Crystal record: Rb2Be8AsP5 (P2/m)

Rb2Be8AsP5 was modelled from RbZn4P3 (R-3m; itself a constructed crystal) by replacing Zn by Be, then replacing 16.7% of the P by As in an ordered pattern.

Method
The geometry is from PBEsol (GPAW, 400 eV cutoff) under symmetry constraints. Single-point runs followed with the hybrid HSE06 (VASP). Values from the machine-learned potential PET-MAD-S 1.6 follow a separate relaxation.

Computing times, on virtual CPUs of a shared Intel Xeon server
Method | k-points | One run
PBEsol (GPAW) | 7×4×2 | 90 s on 2 CPUs
r2SCAN (VASP) | 7×4×2 | not given
HLE17 (VASP) | 7×4×2 | not given
CAM-B3LYP (VASP) | 4×2×1 | not given
HSE06 (VASP) | 4×2×1 | not given
PET-MAD-S 1.6 | n/a | under 1 s on 1 CPU
One run is the wall time to compute the 16-atom cell from scratch, at fixed geometry with those k-points, plus any analysis of its bands, orbitals and charges, which differs between methods.

The formation energy's elemental references include orthorhombic P.

Structure
{"space_group": "P2/m (No. 10)", "abc_angstrom": [6.378, 3.683, 11.264], "angles": [90, 100.87, 90], "sites": [["As", "1f", 0, 0.5, 0.5], ["P", "1g", 0.5, 0, 0.5], ["P", "2m", 0.7415, 0, 0.2269], ["P", "2n", 0.2432, 0.5, 0.2281], ["Be", "2m", 0.2023, 0, 0.5851], ["Be", "2n", 0.3123, 0.5, 0.4163], ["Be", "2n", 0.0765, 0.5, 0.7289], ["Be", "2m", 0.4241, 0, 0.273], ["Rb", "1a", 0, 0, 0], ["Rb", "1e", 0.5, 0.5, 0]]}

Properties
Method | Band gap (eV) | Formation energy (eV/atom) | Volume per atom (Å³) | Bulk modulus (GPa)
PBEsol | 0.45 | −0.299 | 16.24 | n/a
HSE06 | 1.19 | n/a | n/a | n/a
PET-MAD-S 1.6 | n/a | −0.383 | 16.48 | 66

In PBEsol the gap is indirect; the valence edge is mainly P p. CAM-B3LYP typically makes a semiconductor's gap 2.5 eV too wide. The hybrid CAM-B3LYP in the program VASP disagrees on the band gap, giving 4.00 eV.

Stability
At 0 K, PET-MAD-S 1.6 finds no imaginary vibration in a supercell of 64 atoms.